Relaxed structures: W3Tc on amorphous HfO2

The learned potential PET-MAD made the oxide and the electrode by melting and quenching. DFT then relaxed the atoms toward forces of 0.1 eV/Å.

A periodic stack of oxide and electrode (Hf42O84Tc20W59), relaxed in r2SCAN:
205
Lattice="10.5 0 0 0 10.5 0 0 0 26.4366" pbc="T T T"
O 3.688 1.425 0.038
O 10.426 9.985 0.007
Hf 5.334 0.164 0.279
Hf 3.94 5.857 0.276
O 8.697 2.888 0.521
O 6.915 9.218 0.876
O 0.875 2.278 1.087
Hf 6.926 7.148 1.3
O 0.174 7.768 1.346
O 3.188 4.445 1.628
O 8.788 0.455 1.657
O 0.173 4.785 1.665
O 2.983 7.042 1.684
O 4.434 9.659 1.721
O 1.744 10.162 1.734
O 5.38 5.996 1.828
O 6.027 1.227 1.935
Hf 10.372 9.63 2.222
Hf 1.655 3.547 2.53
O 8.565 6.745 2.52
Hf 3.015 8.829 2.708
Hf 9.038 2.179 2.89
Hf 6.969 10.003 2.854
Hf 0.089 6.388 2.958
O 5.155 3.718 3.25
O 6.556 8.036 3.162
Hf 3.903 5.617 3.258
Hf 4.687 1.765 3.355
O 2.698 2.051 3.362
O 10.42 0.649 3.675
O 1.869 5.284 3.7
O 0.994 8.193 3.72
O 8.752 9.175 3.764
O 0.135 3.114 3.94
O 8.018 3.641 3.908
O 7.905 1.044 4.013
O 5.398 10.413 4.096
O 3.795 7.513 4.156
O 2.644 10.19 4.393
Hf 7.98 7.341 4.598
O 9.525 5.923 4.682
Hf 1.443 1.297 4.987
Hf 6.226 3.971 4.966
O 6.483 5.977 4.967
O 5.222 2.147 5.29
O 4.25 5.051 5.297
Hf 9.091 0.002 5.502
Hf 9.423 3.928 5.577
Hf 2.014 8.65 5.664
O 2.533 2.654 5.987
Hf 4.811 7.05 6.025
O 6.522 8.241 6.038
Hf 5.236 0.224 6.104
O 9.884 1.899 6.072
O 0.647 10.165 6.05
O 9.157 8.468 6.205
O 3.985 9.017 6.281
O 7.252 0.336 6.385
O 2.534 6.794 6.357
O 7.567 3.588 6.454
O 0.574 4.589 6.481
Hf 2.572 4.633 6.485
Tc 3.002 1.623 7.738
W 9.815 7.996 8.024
W 6.772 8.244 8.009
W 1.118 10.419 8.204
Tc 9.748 1.653 8.346
W 1.851 7.128 8.331
W 7.027 0.264 8.4
W 7.741 3.59 8.441
W 0.201 5.191 8.389
W 3.85 9.478 8.406
Tc 4.952 6.809 8.846
W 8.134 6.167 8.953
W 3.406 4.554 9.123
W 4.936 1.751 9.449
W 1.494 2.666 9.354
Tc 5.866 4.389 9.866
W 8.445 9.222 10.108
Tc 7.565 1.746 10.246
Tc 9.603 3.865 10.178
W 0.932 8.882 10.353
W 5.55 9.721 10.399
W 3.276 7.687 10.601
W 2.718 0.572 10.662
W 10.121 0.764 10.773
W 1.632 5.374 10.773
W 6.404 7.223 10.878
W 9.618 6.868 10.982
W 3.553 3.089 11.405
W 7.683 5.01 11.656
Tc 4.295 5.64 11.842
Tc 0.898 2.767 11.932
Tc 6.094 3.022 12.173
W 7.558 0.126 12.444
W 4.736 0.688 12.634
W 8.829 2.596 12.614
W 9.903 8.991 12.64
W 10.217 5.009 12.74
Tc 4.437 8.443 12.769
W 1.61 7.252 12.943
Tc 7.501 8.064 12.936
W 2.063 9.805 12.969
Tc 2.367 4.581 13.355
W 2.417 1.816 13.622
W 6.065 5.981 13.615
Tc 10.182 0.801 13.687
W 4.745 3.55 14.295
W 6.698 1.571 14.412
W 9.308 6.7 14.448
W 7.85 4.206 14.462
W 0.305 3.487 14.748
W 3.758 6.325 14.694
W 5.663 9.14 14.797
W 8.286 9.501 15.107
W 0.379 8.932 15.18
Tc 2.998 8.708 15.349
W 4.106 1.007 15.434
W 1.148 6.245 15.544
W 9.115 1.838 15.828
Tc 1.363 0.809 15.877
W 2.709 3.51 15.956
W 6.936 6.858 15.954
Tc 6.698 0.568 16.745
W 7.002 3.478 16.83
W 9.381 4.824 16.766
W 4.998 5.127 16.841
W 9.415 7.612 17.188
W 4.24 9.55 17.321
W 3.055 6.841 17.395
W 0.592 2.931 17.585
Tc 6.879 8.78 17.582
W 9.456 10.293 17.589
W 4.855 2.244 17.694
W 1.255 8.89 17.664
W 2.382 0.941 18.011
Tc 8.793 2.359 18.268
W 7.521 5.824 18.265
W 0.723 5.876 18.314
Tc 3.266 4.086 18.351
Tc 5.189 7.118 18.531
O 5.665 1.653 19.469
O 8.636 0.461 19.567
O 6.493 8.909 19.846
O 0.507 5.407 20.301
Hf 6.785 0.289 20.401
Hf 1.204 3.433 20.431
O 7.568 6.403 20.355
O 4.844 6.888 20.527
Hf 10.378 0.109 20.606
Hf 4.35 2.68 20.602
O 3.092 4.359 20.562
O 10.356 2.056 21.1
O 2.614 1.905 21.184
Hf 9.374 6.165 21.198
O 1.686 9.921 21.224
O 9.949 8.432 21.362
O 5.516 4.139 21.471
Hf 6.468 7.707 21.505
O 4.949 0.66 21.847
O 7.306 1.682 21.854
O 8.823 4.303 21.893
Hf 4.1 5.637 21.909
Hf 1.364 8.135 22.196
O 2.325 6.397 22.349
O 7.12 9.583 22.284
Hf 3.078 0.363 22.425
Hf 7.103 3.574 22.501
O 9.776 0.299 22.633
O 1.033 3.642 22.648
O 8.042 7.13 22.828
O 3.149 8.911 22.942
O 10.434 6.339 23.001
Hf 9.995 2.386 23.137
O 5.135 7.105 23.067
Hf 9.037 8.979 23.354
O 3.511 4.446 23.532
Hf 6.571 0.73 23.661
O 5.506 2.523 23.859
Hf 1.49 5.166 23.881
O 0.59 8.786 23.86
O 2.62 1.289 24.141
O 8.085 2.364 24.092
O 7.106 4.81 24.081
O 9.813 4.139 24.454
Hf 8.815 5.999 24.53
Hf 4.146 8.181 24.576
O 8.102 10.234 24.626
O 5.192 9.984 24.706
Hf 3.76 2.93 24.858
O 0.049 1.709 25.122
O 9.168 7.878 25.144
O 2.729 6.715 25.172
O 1.984 3.857 25.51
O 0.299 5.951 25.6
Hf 6.986 3.656 25.729
O 2.476 9.264 25.707
Hf 0.716 7.972 25.833
O 6.739 1.444 25.89
O 5.037 4.11 26.045
O 5.256 7.28 26.039
Hf 8.856 0.908 26.074
Hf 1.765 0.613 26.195
Hf 0.058 3.809 26.328
O 7.796 5.529 26.367

A periodic stack of oxide and electrode (Hf42O84Tc20W59), relaxed in r2SCAN:
205
Lattice="10.5 0 0 0 10.5 0 0 0 26.1929" pbc="T T T"
O 4.803 1.261 0.124
O 6.703 9.601 0.088
O 9.807 8.414 0.329
O 7.39 2.485 0.604
O 1.162 5.974 0.765
Hf 2.551 7.656 0.801
O 3.865 9.297 0.891
O 9.285 0.321 1.44
O 7.354 7.342 1.39
O 4.721 3.333 1.537
Hf 5.625 8.485 1.54
O 2.605 1.245 1.608
O 9.983 3.398 1.631
O 4.22 6.794 1.58
Hf 0.552 1.565 1.852
Hf 10.043 8.826 2.244
Hf 4.542 1.264 2.332
O 1.546 8.428 2.368
Hf 4.558 5.015 2.52
O 9.706 6.758 2.543
O 6.079 10.229 2.483
Hf 7.927 3.185 2.558
O 6.673 4.899 2.619
Hf 0.362 5.011 2.613
O 2.452 4.739 2.8
Hf 7.742 6.534 3.246
O 0.58 0.067 3.304
O 6.454 2.012 3.264
O 0.958 2.701 3.621
O 5.91 7.693 3.595
O 8.902 4.644 3.667
O 8.568 9.059 3.691
O 8.9 1.737 3.762
O 3.672 10.281 3.762
O 3.817 2.31 3.914
Hf 7.413 0.295 3.973
Hf 1.942 9.326 4.375
O 4.53 4.764 4.454
Hf 2.517 3.684 4.593
O 0.534 7.863 4.743
O 0.752 5.144 4.767
O 3.071 7.562 4.858
Hf 0.032 1.465 5.11
O 8.238 6.813 5.148
Hf 4.911 8.351 5.336
O 5.917 10.331 5.317
Hf 4.036 1.052 5.579
Hf 9.183 5.012 5.764
Hf 9.356 8.498 5.764
O 0.46 10.092 5.808
O 8.484 0.066 5.932
O 2.067 1.871 5.875
O 9.862 3.115 6.024
Hf 1.68 6.577 6.025
O 3.345 9.681 6.14
O 7.224 4.273 6.269
O 2.861 4.815 6.307
O 4.891 2.655 6.395
Hf 5.25 4.65 6.378
O 5.359 6.744 6.43
O 10.199 6.723 6.747
W 6.9 10.422 7.313
W 9.839 0.064 7.835
W 9.916 2.987 8.027
W 1.8 1.47 8.111
W 3.818 9.717 8.106
Tc 4.943 1.516 8.249
W 7.446 3.814 8.311
W 3.026 4.924 8.305
W 5.276 7.524 8.346
W 9.172 5.865 8.396
W 0.197 7.951 8.591
W 7.74 8.37 8.662
Tc 2.696 7.312 8.857
Tc 7.833 1.516 9.18
W 1.589 9.83 9.63
Tc 5.094 4.45 9.731
W 0.945 5.16 9.74
Tc 3.008 2.879 9.806
W 6.033 9.976 9.915
W 7.036 6.003 9.961
Tc 0.152 1.645 10.16
W 9.333 9.684 10.332
Tc 9.323 4.023 10.461
Tc 5.396 1.828 10.726
W 9.399 6.947 10.707
Tc 2.962 0.732 11.135
Tc 3.031 5.524 11.101
W 4.016 8.16 11.061
W 1.231 7.756 11.313
W 6.951 3.571 11.414
W 6.925 8.139 11.716
W 7.87 0.675 11.847
W 1.463 3.026 11.958
W 5.434 5.93 12.307
Tc 0.438 0.319 12.395
W 4.974 10.315 12.42
W 4.21 3.538 12.633
W 0.452 5.27 12.618
W 8.287 5.674 12.596
W 9.046 2.927 12.875
W 9.478 8.681 12.922
W 2.407 9.263 13.274
Tc 2.822 6.495 13.397
W 6.26 1.736 13.633
Tc 2.866 1.35 13.749
W 4.841 8.08 13.913
W 6.717 4.258 14.112
W 6.965 9.562 14.082
Tc 8.934 0.562 14.376
W 0.412 2.215 14.512
W 0.551 7.221 14.522
W 7.245 6.855 14.649
W 2.245 4.034 14.653
W 9.48 4.96 15.198
W 4.476 5.685 15.176
Tc 0.931 10.117 15.16
W 4.607 0.104 15.31
W 4.699 2.895 15.473
W 8.183 2.674 15.73
W 8.941 8.8 15.732
W 2.972 8.438 16.077
Tc 1.872 5.929 16.348
W 7.04 0.35 16.546
W 2.445 1.509 16.493
Tc 6.036 8.002 16.577
W 6.421 4.891 16.697
W 0.484 3.502 16.837
W 9.951 0.889 17.044
W 0.47 8.118 17.156
W 8.616 6.487 17.311
W 3.036 3.807 17.63
W 5.846 2.343 17.664
W 4.088 6.764 17.689
Tc 4.128 9.878 17.737
Tc 8.444 3.866 17.936
W 7.987 8.994 18.101
W 1.594 10.256 18.171
Tc 0.287 5.565 18.313
W 6.519 6.3 18.895
Hf 8.183 1.297 19.419
O 2.465 3.15 19.53
O 5.362 2.388 19.602
O 4.83 7.412 19.69
Hf 3.584 1.412 19.798
O 9.043 3.127 19.892
O 7.845 9.811 19.984
O 4.607 10.164 20.022
O 1.645 0.514 20.176
Hf 0.561 2.617 20.245
O 5.457 4.953 20.247
O 0.242 4.908 20.329
Hf 6.071 8.929 20.343
Hf 8.687 5.182 20.374
O 2.493 5.974 20.506
O 7.309 6.888 20.817
O 9.769 0.991 21.096
O 10.003 7.818 21.081
Hf 4.218 6.205 21.206
O 7.05 1.569 21.356
Hf 5.741 3.259 21.388
Hf 0.417 9.685 21.366
O 7.518 4.195 21.707
Hf 0.912 6.386 21.671
O 3.959 2.298 21.802
O 1.964 8.284 21.776
O 1.206 2.655 22.213
O 9.373 5.762 22.422
Hf 8.307 7.619 22.401
O 6.572 8.956 22.384
O 4.534 4.716 22.621
Hf 8.275 0.898 22.723
O 9.221 9.528 22.654
O 4.321 7.362 22.949
O 1.848 5.294 23.122
Hf 2.908 3.404 23.177
O 1.073 10.196 23.319
O 9.194 2.586 23.405
Hf 8.11 4.348 23.584
O 6.96 6.142 23.669
Hf 2.629 8.391 23.687
O 0.562 7.411 23.855
O 6.467 3.242 23.95
O 6.915 0.553 24.233
Hf 0.552 1.802 24.155
O 2.685 1.734 24.317
Hf 5.935 9.284 24.3
O 4.007 9.779 24.273
Hf 4.853 5.884 24.43
O 8.258 8.192 24.459
Hf 10.21 9.095 24.705
O 9.382 0.503 24.774
O 0.931 3.639 24.826
O 3.942 4.098 24.97
Hf 0.8 5.571 24.998
O 2.958 6.782 25.088
O 9.194 5.428 25.164
O 5.667 7.575 25.446
O 1.775 9.073 25.565
Hf 7.642 6.688 25.698
Hf 5.529 3.124 25.803
Hf 2.934 0.428 25.884
O 6.229 5.114 25.912
O 0.925 1.095 26.062
Hf 7.902 0.64 26.178

A periodic stack of oxide and electrode (Hf42O84Tc20W59), relaxed in r2SCAN:
205
Lattice="10.5 0 0 0 10.5 0 0 0 26.0129" pbc="T T T"
Hf 2.882 7.232 -0.002
Hf 2.519 10.313 0.037
O 0.754 0.768 0.124
O 5.701 1.057 0.324
Hf 0.748 4.704 0.466
Hf 6.053 9.582 0.457
O 7.01 7.842 0.786
O 9.816 6.532 1.115
O 7.247 5.381 1.291
O 4.312 6.31 1.299
Hf 9.736 1.379 1.403
O 7.687 2.454 1.361
O 9.905 3.663 1.522
O 1.691 6.349 1.497
O 2.345 8.79 1.54
O 4.601 3.003 1.588
O 2.277 3.876 1.661
O 3.214 0.604 1.786
O 9.785 9.683 2.003
Hf 0.428 8.047 2.125
O 4.962 8.865 2.125
O 6.996 10.427 2.293
Hf 5.994 1.686 2.373
Hf 5.935 6.984 2.356
O 0.881 1.572 2.537
Hf 8.133 4.131 2.592
Hf 3.116 5.517 2.802
Hf 2.842 2.3 2.916
Hf 3.316 9.546 3.22
O 9.037 1.283 3.388
O 6.641 5.421 3.633
O 7.227 8.033 3.584
Hf 8.387 9.734 3.639
O 4.603 1.268 3.793
O 6.858 2.944 3.826
O 1.66 8.361 3.814
O 4.352 6.843 3.855
O 9.755 7.661 3.885
O 3.892 4.01 4.054
O 9.146 4.958 4.139
O 1.783 5.755 4.272
O 1.542 3.062 4.424
O 2.353 0.595 4.452
Hf 0.317 1.401 4.499
Hf 8.127 6.593 4.709
O 4.286 9.394 5.074
O 10.024 10.04 5.071
O 7.173 0.036 5.198
Hf 5.689 4.444 5.221
Hf 0.791 7.128 5.306
O 9.527 2.629 5.532
Hf 4.034 0.875 5.768
Hf 7.573 1.923 5.756
Hf 2.438 4.232 5.79
O 6.325 6.456 5.778
Hf 4.493 7.546 5.864
O 5.496 2.404 6
O 7.434 4.127 6.297
O 4.123 5.375 6.285
O 2.461 7.596 6.294
O 9.285 6.488 6.395
O 0.91 5.27 6.512
O 2.77 2.359 6.599
Hf 9.503 4.36 6.602
W 9.77 10.006 7.04
W 7.098 9.68 7.209
Tc 6.983 7.254 7.529
Tc 0.97 1.821 7.871
Tc 5.605 1.943 8.13
Tc 2.52 8.165 8.193
Tc 8.569 1.288 8.281
W 7.027 4.316 8.449
W 4.593 5.411 8.442
W 3.398 2.948 8.517
Tc 1.1 4.729 8.609
W 5.037 8.378 8.735
W 3.689 0.115 8.901
W 0.985 10.076 8.944
W 9.07 6.139 8.957
W 8.807 8.842 9.206
W 9.615 3.295 9.45
W 6.465 0.046 9.68
W 1.038 7.129 9.838
W 6.616 6.907 10.205
W 1.441 2.13 10.403
W 6.978 2.514 10.492
W 9.059 0.757 10.779
W 4.181 1.519 10.844
W 2.653 4.483 10.784
Tc 5.212 4.492 10.764
W 3.857 6.92 10.884
W 7.91 4.866 11.145
Tc 0.122 4.868 11.156
Tc 2.577 9.488 11.199
Tc 0.031 9.273 11.271
W 5.072 9.211 11.465
W 9.25 7.157 11.681
Tc 7.618 9.046 11.728
Tc 1.593 6.778 12.298
Tc 9.319 2.669 12.408
W 6.531 1.058 12.616
W 1.392 1.249 12.845
W 4.035 2.871 12.918
W 6.318 6.6 12.925
Tc 6.502 3.771 13.158
W 3.865 5.384 13.248
W 1.239 3.964 13.292
W 9.012 0.002 13.428
Tc 3.751 0.223 13.48
W 8.998 5.077 13.543
W 3.495 8.093 13.604
W 0.925 9.251 13.728
W 6.109 9.284 14.037
W 8.381 7.919 14.356
W 0.321 6.755 14.659
W 8.053 2.755 14.944
W 0.066 1.498 15.114
W 5.395 1.52 15.179
W 2.731 2.916 15.2
W 5.164 6.907 15.296
W 5.266 4.131 15.481
W 2.572 5.579 15.591
W 7.644 0.242 15.711
W 2.379 0.313 15.708
W 10.453 4.181 15.651
W 7.551 5.474 15.702
Tc 2.267 8.203 16.023
W 10.052 9.386 16.067
W 4.712 9.616 16.366
Tc 7.019 8.311 16.794
W 9.387 6.911 16.936
Tc 4.128 1.899 17.294
W 9.148 1.681 17.352
W 1.315 2.887 17.543
Tc 1.038 6.015 17.504
Tc 6.715 3.151 17.628
W 3.977 7.391 17.649
W 3.839 4.605 17.713
W 0.884 0.227 17.794
W 9.022 4.338 17.823
W 6.216 5.993 17.854
W 6.197 0.479 18.089
W 8.752 9.593 18.227
O 1.02 6.72 19.545
O 3.551 7.916 19.487
O 1.566 10.099 19.614
O 1.16 3.039 19.672
O 3.364 4.345 19.764
O 9.457 4.673 19.804
O 6.57 6.47 19.824
O 6.702 2.635 19.864
O 5.548 10.148 19.871
O 8.919 8.521 19.952
Hf 4.634 2.737 20.191
Hf 1.204 4.907 20.347
Hf 0.429 8.414 20.262
Hf 6.868 8.575 20.287
Hf 7.513 4.599 20.402
Hf 4.395 6.126 20.444
Hf 0.825 1.377 20.602
Hf 3.614 9.68 20.635
O 3.175 1.28 20.773
O 9.412 1.291 21.064
O 5.478 4.609 21.332
Hf 7.421 1.455 21.535
O 5.063 7.919 21.461
O 2.709 5.765 21.637
O 1.9 9.009 21.693
O 7.443 9.712 21.859
O 5.284 1.929 21.993
O 7.814 5.918 22.024
O 7.716 3.395 22.122
O 10.366 7.642 22.156
O 0.406 4.802 22.253
O 1.407 1.928 22.49
O 4.177 10.033 22.581
Hf 3.454 1.469 22.975
Hf 9.489 6.058 23.11
Hf 6.445 4.73 23.282
O 7.475 1.138 23.522
O 3.508 3.57 23.451
Hf 2.135 5.087 23.501
Hf 4.702 8.192 23.479
Hf 1.009 8.766 23.541
O 10.055 10.23 23.597
O 5.424 6.322 23.787
Hf 8.108 9.633 23.831
O 2.781 7.298 23.874
O 2.046 -0.001 23.99
Hf 0.423 1.571 24.315
O 8.854 7.738 24.336
O 6.265 8.983 24.413
O 8.13 5.146 24.493
O 0.456 5.857 24.66
O 5.894 3.459 24.87
O 1.198 3.384 24.954
O 3.467 1.569 25.121
O 9.291 2.151 25.337
Hf 7.288 1.916 25.355
O 2.942 5.201 25.444
O 1.247 8.515 25.549
O 4.081 8.903 25.542
Hf 3.997 3.397 25.673
O 7.935 10.417 25.752
Hf 8.259 6.548 25.972

A periodic stack of oxide and electrode (Hf42O84Tc20W59), relaxed in r2SCAN:
205
Lattice="10.5 0 0 0 10.5 0 0 0 26.4346" pbc="T T T"
O 9.24 0.404 0.045
O 8.795 8.397 0.13
Hf 5.319 4.479 0.209
O 4.541 0.504 0.262
Hf 2.885 7.201 0.29
Hf 2.936 2.06 0.377
Hf 7.085 7.231 0.649
O 0.984 1.5 0.751
O 8.754 2.933 0.988
O 8.817 6.063 0.962
O 6.911 10.28 1.109
O 1.165 6.497 1.263
Hf 6.985 1.917 1.544
O 2.922 8.927 1.51
O 5.097 2.92 1.572
O 5.332 7.877 1.645
O 6.448 5.48 1.749
O 3.643 5.844 1.728
O 0.421 9.547 1.783
O 2.638 3.472 1.898
Hf 4.821 9.91 1.902
Hf 8.898 9.638 1.997
Hf 8.695 4.575 2.227
O 3.112 0.929 2.409
O 7.752 8.002 2.519
O 0.104 4.008 2.644
Hf 1.841 5.275 2.722
O 8.414 0.903 2.816
O 7.317 3.289 2.993
O 5.593 1.011 3.129
Hf 5.076 6.195 3.106
Hf 1.907 9.953 3.158
Hf 3.99 2.685 3.304
O 4.089 9.507 3.913
O 0.795 0.934 3.972
O 9.337 9.291 4.001
O 5.22 4.346 4.05
O 8.322 5.592 4.053
Hf 0.526 2.833 4.239
O 3.237 6.346 4.238
O 2.402 3.795 4.315
O 0.71 5.839 4.351
Hf 7.752 7.944 4.488
O 5.713 7.372 4.639
Hf 8.614 0.668 4.811
O 9.127 2.717 4.812
Hf 7.004 3.747 4.938
O 1.85 8.816 4.993
O 7.064 9.754 5.013
Hf 5.322 0.384 5.218
O 3.936 1.858 5.21
O 6.868 1.797 5.413
Hf 3.803 8.078 5.402
Hf 9.691 5.567 5.748
Hf 2.262 5.215 5.918
O 9.084 7.522 5.938
O 0.524 3.947 6.043
O 9.927 0.003 6.229
Hf 0.3 8.625 6.319
O 7.891 4.806 6.358
O 4.491 9.538 6.571
O 0.832 6.569 6.758
O 3.584 6.59 6.887
W 3.815 2.636 7.201
Tc 6.479 1.715 7.564
Tc 0.595 2.974 7.831
W 4.611 4.908 7.895
W 10.187 0.66 8.084
Tc 7.846 5.638 8.169
W 5.111 10.441 8.31
W 7.677 9.799 8.552
W 0.615 6.578 8.875
W 3.175 6.952 8.948
Tc 0.94 9.3 8.983
W 2.455 1.35 9.154
W 2.315 4.023 9.204
W 6.091 7.109 9.336
Tc 4.934 2.571 9.451
W 9.807 4.528 9.523
Tc 6.938 4.37 9.839
W 8.843 7.603 9.799
Tc 3.225 9.368 9.953
W 7.493 1.557 10.057
Tc 10.13 2.162 10.292
W 4.537 5.02 10.506
W 6.54 9.202 10.688
W 9.459 10.148 10.658
W 4.529 0.68 11.216
W 2.007 5.741 11.425
W 4.181 7.626 11.428
W 0.904 8.156 11.412
W 1.535 0.85 11.543
W 9.556 5.959 11.699
W 6.837 6.338 11.871
Tc 3.198 3.037 11.982
W 8.236 3.523 11.961
W 5.704 3.054 12.111
W 0.629 3.644 12.198
W 7.099 0.579 12.432
W 8.626 8.576 12.564
Tc 3.043 9.831 12.85
W 9.563 1.3 12.9
W 4.501 5.574 13.066
W 5.724 8.643 13.293
W 2.828 7.483 13.749
W 0.254 6.753 13.838
W 0.321 9.528 13.766
W 4.774 0.78 14.078
Tc 7.052 4.865 14.087
W 1.726 1.831 14.206
W 9.699 3.74 14.408
W 2.098 4.655 14.41
W 7.159 2.28 14.476
W 4.512 3.486 14.585
Tc 8.168 7.07 14.564
W 7.553 9.991 14.738
W 9.801 1.012 15.538
Tc 4.747 6.295 15.601
W 2.168 9.944 15.571
W 4.632 8.966 15.758
W 1.951 7.108 16.135
Tc 10.189 5.682 16.16
W 10.009 8.65 16.201
W 3.3 2.095 16.314
W 8.423 3.121 16.726
W 0.759 3.339 16.736
Tc 5.862 3.795 16.692
Tc 7.079 8.381 16.708
W 5.969 0.841 16.765
W 7.683 5.794 16.794
W 3.344 4.843 17.216
Tc 0.991 0.783 17.421
W 8.396 0.077 17.488
W 3.367 0.031 18.042
Tc 3.516 7.812 17.99
W 5.583 6.465 18.186
W 1.121 5.781 18.267
W 1.059 8.809 18.262
W 4.789 2.436 18.494
Tc 9.055 4.567 18.496
W 5.668 9.429 18.517
Tc 2.16 2.803 18.78
O 8.905 1.097 19.104
O 0.162 9.089 19.981
Hf 0.126 0.677 20.116
O 7.8 4.015 20.119
O 5.607 5.921 20.144
Hf 3.46 6.007 20.242
O 5.569 2.327 20.321
Hf 7.655 2.068 20.4
O 1.304 5.779 20.448
O 5.991 9.471 20.512
O 3.065 4.005 20.746
Hf 10.336 7.216 20.768
O 8.291 7.536 20.93
O 8.515 0.019 21.237
Hf 0.899 3.884 21.22
O 3.16 7.722 21.248
O 3.172 0.699 21.258
O 9.773 2.424 21.326
Hf 7.378 5.669 21.317
Hf 4.075 9.441 21.371
O 9.504 5.364 21.576
Hf 4.053 2.513 21.737
Hf 7.323 8.976 21.989
O 0.541 0.332 22.09
O 7.274 1.816 22.395
O 0.56 7.739 22.467
O 2.186 2.773 22.713
O 6.526 7.018 22.668
Hf 9.266 1.023 22.914
O 7.465 4.528 23.044
O 5.419 9.241 23.012
O 4.929 3.708 23.116
O 0.907 4.712 23.145
O 3.566 6.181 23.235
O 2.855 9.479 23.184
Hf 2.02 0.845 23.343
O 4.164 1.259 23.502
Hf 2.12 7.612 23.588
O 8.409 9.743 23.644
Hf 9.418 4.845 23.67
Hf 6.563 2.842 23.981
O 8.916 2.685 24.24
Hf 2.74 4.441 24.334
O 9.264 6.667 24.323
Hf 5.303 6.977 24.277
O 0.219 0.903 24.509
Hf 4.551 10.241 24.725
O 6.427 0.812 24.816
O 1.725 6.145 25.138
O 3.786 8.224 25.123
O 2.524 0.376 25.366
O 1.621 3.146 25.477
O 1.073 8.37 25.505
O 6.289 8.504 25.478
Hf 7.699 9.945 25.497
O 4.02 3.278 25.585
O 10.033 4.618 25.65
O 6.496 5.941 25.581
O 4.067 5.761 25.651
Hf 10.155 2.611 25.957
O 6.681 3.184 25.999
Hf 10.244 6.666 26.023
Hf 0.725 10.225 26.24
